Relaxed surfaces of Zn2AlO2N (Cmc21)

Miller indices refer to the conventional cell with roughly a = 9.6 Å, b = 5.6 Å, c = 5.2 Å. A slab's termination, or an adsorbate's site, needn't be the most stable one. Unless it was free, the lattice is the bulk crystal's, which may come from another functional.

A (100) slab (6 Al, 6 N, 12 O and 12 Zn atoms), relaxed in r2SCAN:
36
Lattice="5.1718 0 0 0 5.5449 0 0 0 26.4548" pbc="T T F"
O 0.568 0.94 7.062
O 3.154 4.605 7.062
Zn 2.466 0.835 7.218
Zn 5.052 4.71 7.218
Al 5.161 1.887 8.457
N 3.323 1.976 8.496
N 0.737 3.569 8.496
Al 2.575 3.658 8.457
O 0.542 0.982 9.962
Zn 2.598 0.974 10.025
Zn 0.012 4.571 10.025
O 3.128 4.563 9.962
Zn 0.014 1.798 11.715
Zn 2.6 3.747 11.715
O 3.137 1.799 11.764
O 0.551 3.746 11.764
N 0.736 0.803 13.227
Al 2.576 0.883 13.227
N 3.322 4.742 13.227
Al 5.162 4.662 13.227
Zn 0.014 1.798 14.74
O 3.137 1.799 14.691
O 0.551 3.746 14.691
Zn 2.6 3.747 14.74
Zn 2.598 0.974 16.43
Zn 0.012 4.571 16.43
O 0.542 0.982 16.493
O 3.128 4.563 16.493
Al 5.161 1.887 17.997
N 3.323 1.976 17.959
N 0.737 3.569 17.959
Al 2.575 3.658 17.997
Zn 2.466 0.835 19.237
Zn 5.052 4.71 19.237
O 0.568 0.94 19.393
O 3.154 4.605 19.393

A (100) slab (10 Al, 10 N, 20 O and 20 Zn atoms), relaxed in r2SCAN with the first 20 atoms held:
60
Lattice="5.1718 0 0 0 5.5449 0 0 0 35.9449" pbc="T T F"
O 3.12 1.794 14.695
Zn 5.17 1.801 14.74
Zn 2.584 3.744 14.74
O 0.534 3.751 14.695
O 0.534 0.979 16.505
Zn 2.584 0.972 16.46
O 3.12 4.566 16.505
Zn 5.17 4.573 16.46
Al 5.152 1.89 17.972
N 3.311 1.97 17.972
N 0.725 3.575 17.972
Al 2.566 3.655 17.972
O 0.534 0.979 19.44
O 3.12 4.566 19.44
Zn 2.584 0.972 19.485
Zn 5.17 4.573 19.485
O 3.12 1.794 21.25
Zn 5.17 1.801 21.205
Zn 2.584 3.744 21.205
O 0.534 3.751 21.25
O 0.558 0.94 7.066
O 3.144 4.605 7.066
Zn 2.457 0.834 7.221
Zn 5.043 4.711 7.221
Al 5.151 1.888 8.461
N 3.313 1.975 8.499
N 0.727 3.57 8.499
Al 2.565 3.657 8.461
O 0.532 0.983 9.966
Zn 2.586 0.974 10.028
Zn 0 4.571 10.028
O 3.117 4.562 9.966
Zn 0 1.8 11.718
Zn 2.586 3.745 11.718
O 3.123 1.798 11.768
O 0.537 3.747 11.768
N 0.721 0.804 13.231
Al 2.561 0.882 13.232
N 3.307 4.741 13.231
Al 5.147 4.663 13.232
N 0.721 0.804 22.714
Al 2.561 0.882 22.713
N 3.307 4.741 22.714
Al 5.147 4.663 22.713
Zn 0 1.8 24.226
O 3.123 1.798 24.177
O 0.537 3.747 24.177
Zn 2.586 3.745 24.226
Zn 2.586 0.974 25.917
Zn 0 4.571 25.917
O 0.532 0.983 25.979
O 3.117 4.562 25.979
N 3.313 1.975 27.446
N 0.727 3.57 27.446
Al 5.151 1.888 27.484
Al 2.565 3.657 27.484
Zn 2.457 0.834 28.724
Zn 5.043 4.711 28.724
O 0.558 0.94 28.879
O 3.144 4.605 28.879
